Relaxed structures: Fm-3m Al(111) on Fm-3m CaF2(111)

13 cells of Al(111) on 7 of CaF2(111), with [31-4] along [2-31]; the film is strained by +0.1% and +0.1% in the plane and +0.1% along its normal. The learned potential PET-MAD placed the film on the substrate, for up to three pairs of terminations. DFT then relaxed up to 6 Å on each side of the interface, with the rest of the substrate held and the rest of the film rigid, and the same atoms of each slab alone.

The interface (Al78Ca42F84), relaxed in r2SCAN+rVV10:
204
Lattice="-1.9187 9.9698 0 -7.6747 -6.6465 0 0 0 44.8" pbc="T T F"
F -5.752 -3.321 6.655
F -7.67 0.002 6.655
F -3.833 0.002 6.655
F -9.589 3.325 6.655
F -5.752 3.325 6.655
F -1.914 3.325 6.655
F -3.833 6.649 6.655
Ca -7.673 -2.217 7.464
Ca -3.835 -2.217 7.464
Ca -5.754 1.106 7.464
Ca -1.917 1.106 7.464
Ca -7.673 4.429 7.464
Ca -3.835 4.429 7.464
Ca -1.917 7.753 7.464
F -7.67 -4.431 8.254
F -5.752 -1.108 8.254
F -1.914 -1.108 8.254
F -7.67 2.216 8.254
F -3.833 2.216 8.254
F -5.752 5.539 8.254
F -1.914 5.539 8.254
F -7.674 -2.216 9.796
F -3.837 -2.216 9.796
F -5.756 1.107 9.796
F -1.918 1.107 9.796
F -7.674 4.431 9.796
F -3.837 4.43 9.796
F -1.918 7.754 9.796
Ca -7.678 -4.432 10.58
Ca -5.76 -1.108 10.58
Ca -1.922 -1.108 10.58
Ca -7.678 2.215 10.58
Ca -3.841 2.215 10.58
Ca -5.76 5.538 10.58
Ca -1.922 5.538 10.58
F -5.756 -3.325 11.369
F -7.675 -0.002 11.369
F -3.837 -0.002 11.369
F -5.756 3.322 11.369
F -1.919 3.322 11.369
F -3.837 6.645 11.369
F -1.919 9.968 11.369
F -7.675 -4.431 12.94
F -5.756 -1.108 12.94
F -1.919 -1.108 12.94
F -7.675 2.216 12.94
F -3.837 2.216 12.94
F -5.756 5.539 12.94
F -1.919 5.539 12.94
Ca -5.756 -3.323 13.723
Ca -7.675 0 13.723
Ca -3.837 0 13.723
Ca 0 0 13.723
Ca -5.756 3.323 13.723
Ca -1.919 3.323 13.723
Ca -3.837 6.646 13.723
F -7.675 -2.216 14.506
F -3.837 -2.216 14.506
F -5.756 1.108 14.506
F -1.919 1.108 14.506
F -7.675 4.431 14.506
F -3.837 4.431 14.506
F -1.919 7.754 14.506
F -5.756 -3.323 16.073
F -7.675 0 16.073
F -3.837 0 16.073
F 0 0 16.073
F -5.756 3.323 16.073
F -1.919 3.323 16.073
F -3.837 6.646 16.073
Ca -7.675 -2.216 16.856
Ca -3.837 -2.216 16.856
Ca -5.756 1.108 16.856
Ca -1.919 1.108 16.856
Ca -7.675 4.431 16.856
Ca -3.837 4.431 16.856
Ca -1.919 7.754 16.856
F -7.675 -4.431 17.64
F -5.756 -1.108 17.64
F -1.919 -1.108 17.64
F -7.675 2.216 17.64
F -3.837 2.216 17.64
F -5.756 5.539 17.64
F -1.919 5.539 17.64
F -7.669 -2.21 19.2
F -3.817 -2.207 19.22
F -5.762 1.084 19.22
F -1.939 1.122 19.22
F -7.676 4.431 19.189
F -3.839 4.422 19.2
F -1.929 7.758 19.2
Ca -7.676 -4.403 19.978
Ca -5.766 -1.115 20.002
Ca -1.911 -1.11 20.002
Ca -7.703 2.201 19.978
Ca -3.842 2.225 20.002
Ca -5.734 5.524 19.978
Ca -1.921 5.538 19.989
F -7.678 -6.586 20.742
F -5.706 -3.353 20.743
F -5.812 3.292 20.742
F -7.731 -0.036 20.796
F -3.841 0.001 20.831
F -1.925 3.387 20.795
F -3.783 6.618 20.795
F -7.696 -4.276 22.3
F -5.9 -1.19 22.318
F -1.787 -1.188 22.315
F -7.808 2.121 22.302
F -3.84 2.38 22.316
F -5.617 5.477 22.3
F -1.925 5.538 22.596
Ca -7.688 -6.545 23.059
Ca -5.669 -3.368 23.061
Ca -3.842 -0.001 23.123
Ca -5.846 3.264 23.057
Ca -7.644 0.007 23.188
Ca -1.933 3.287 23.187
Ca -3.868 6.675 23.188
F -3.836 -2.189 23.628
F -5.74 1.089 23.619
F -1.95 1.1 23.623
F -7.679 4.43 23.571
F -7.508 -2.402 24.237
F -4.11 4.37 24.247
F -1.861 8.006 24.242
Al -7.295 -2.619 26.145
Al -4.406 4.283 26.153
Al -1.797 8.314 26.15
Al -7.41 -5.469 26.544
Al -4.906 -4.156 26.552
Al -4.785 -1.339 26.575
Al -2.237 -0.124 26.575
Al -7.112 0.168 26.618
Al -4.564 1.475 26.566
Al -2.08 2.725 26.623
Al -6.941 2.982 26.556
Al -1.942 5.549 26.627
Al -4.303 7.061 26.622
Al -0.594 -0.187 28.843
Al -7.853 1.613 28.849
Al -5.318 2.909 28.848
Al -7.686 4.423 28.845
Al -5.175 5.676 28.846
Al -8.12 -4.005 28.853
Al -5.643 -2.731 28.85
Al -3.118 -1.462 28.878
Al -7.974 -1.228 28.854
Al -5.471 0.085 28.88
Al -2.965 1.353 28.878
Al -2.839 4.176 28.861
Al -2.658 7.003 28.858
Al -6.509 -4.106 31.134
Al -4 -2.827 31.134
Al -6.362 -1.294 31.134
Al -3.853 -0.016 31.134
Al -8.723 0.24 31.134
Al -1.344 1.263 31.134
Al -6.214 1.518 31.134
Al -3.705 2.797 31.134
Al -8.576 3.052 31.134
Al -1.196 4.075 31.134
Al -6.067 4.33 31.134
Al -3.558 5.609 31.134
Al -3.41 8.421 31.134
Al -7.395 -5.469 33.432
Al -4.886 -4.191 33.432
Al -7.247 -2.657 33.432
Al -4.738 -1.379 33.432
Al -2.229 -0.101 33.432
Al -7.1 0.155 33.432
Al -4.591 1.433 33.432
Al -2.082 2.711 33.432
Al -6.952 2.967 33.432
Al -4.443 4.245 33.432
Al -1.934 5.523 33.432
Al -4.295 7.057 33.432
Al -1.786 8.335 33.432
Al -8.128 -4.025 35.727
Al -5.619 -2.747 35.727
Al -3.11 -1.469 35.727
Al -7.98 -1.213 35.727
Al -0.601 -0.191 35.727
Al -5.471 0.065 35.727
Al -2.962 1.343 35.727
Al -7.833 1.599 35.727
Al -5.324 2.877 35.727
Al -2.815 4.155 35.727
Al -7.685 4.411 35.727
Al -5.176 5.689 35.727
Al -2.667 6.967 35.727
Al -6.504 -4.117 38.044
Al -3.995 -2.838 38.044
Al -6.356 -1.305 38.044
Al -3.847 -0.026 38.044
Al -8.718 0.229 38.044
Al -1.338 1.252 38.044
Al -6.209 1.507 38.044
Al -3.7 2.786 38.044
Al -8.57 3.041 38.044
Al -1.191 4.064 38.044
Al -6.061 4.319 38.044
Al -3.552 5.598 38.044
Al -3.405 8.41 38.044

The strained slab of Fm-3m Al(111) alone (Al78), relaxed in r2SCAN+rVV10:
78
Lattice="-1.9187 9.9698 0 -7.6747 -6.6465 0 0 0 25.6" pbc="T T F"
Al -7.43 -5.45 7.055
Al -4.921 -4.172 7.055
Al -7.282 -2.639 7.054
Al -4.773 -1.36 7.055
Al -2.264 -0.082 7.055
Al -7.135 0.173 7.055
Al -4.626 1.452 7.055
Al -2.116 2.73 7.055
Al -6.987 2.985 7.055
Al -4.478 4.264 7.054
Al -1.969 5.542 7.055
Al -4.33 7.076 7.055
Al -1.821 8.354 7.055
Al -8.155 -4.005 9.38
Al -5.646 -2.727 9.38
Al -3.137 -1.449 9.38
Al -8.008 -1.193 9.38
Al -0.628 -0.171 9.38
Al -5.499 0.085 9.38
Al -2.99 1.363 9.38
Al -7.86 1.619 9.38
Al -5.351 2.897 9.38
Al -2.842 4.175 9.38
Al -7.713 4.431 9.38
Al -5.204 5.709 9.38
Al -2.695 6.987 9.38
Al -6.538 -4.095 11.651
Al -4.029 -2.817 11.651
Al -6.39 -1.283 11.651
Al -3.881 -0.005 11.651
Al -8.752 0.251 11.651
Al -1.372 1.274 11.651
Al -6.243 1.529 11.651
Al -3.734 2.807 11.651
Al -8.604 3.063 11.651
Al -1.224 4.086 11.651
Al -6.095 4.341 11.651
Al -3.586 5.619 11.651
Al -3.438 8.431 11.651
Al -7.423 -5.458 13.949
Al -4.914 -4.18 13.949
Al -7.276 -2.646 13.949
Al -4.767 -1.368 13.949
Al -2.258 -0.09 13.949
Al -7.128 0.166 13.949
Al -4.619 1.444 13.949
Al -2.11 2.722 13.949
Al -6.981 2.978 13.949
Al -4.471 4.256 13.949
Al -1.962 5.534 13.949
Al -4.324 7.068 13.949
Al -1.815 8.346 13.949
Al -8.156 -4.014 16.244
Al -5.647 -2.736 16.244
Al -3.138 -1.458 16.244
Al -8.009 -1.202 16.244
Al -0.629 -0.18 16.244
Al -5.5 0.076 16.244
Al -2.991 1.354 16.244
Al -7.861 1.61 16.244
Al -5.352 2.888 16.244
Al -2.843 4.166 16.244
Al -7.713 4.422 16.244
Al -5.205 5.7 16.244
Al -2.695 6.978 16.244
Al -6.532 -4.106 18.561
Al -4.023 -2.828 18.561
Al -6.385 -1.294 18.561
Al -3.876 -0.016 18.561
Al -8.746 0.24 18.561
Al -1.367 1.263 18.561
Al -6.237 1.518 18.561
Al -3.728 2.797 18.561
Al -8.599 3.052 18.561
Al -1.219 4.075 18.561
Al -6.09 4.33 18.561
Al -3.58 5.609 18.561
Al -3.433 8.421 18.561
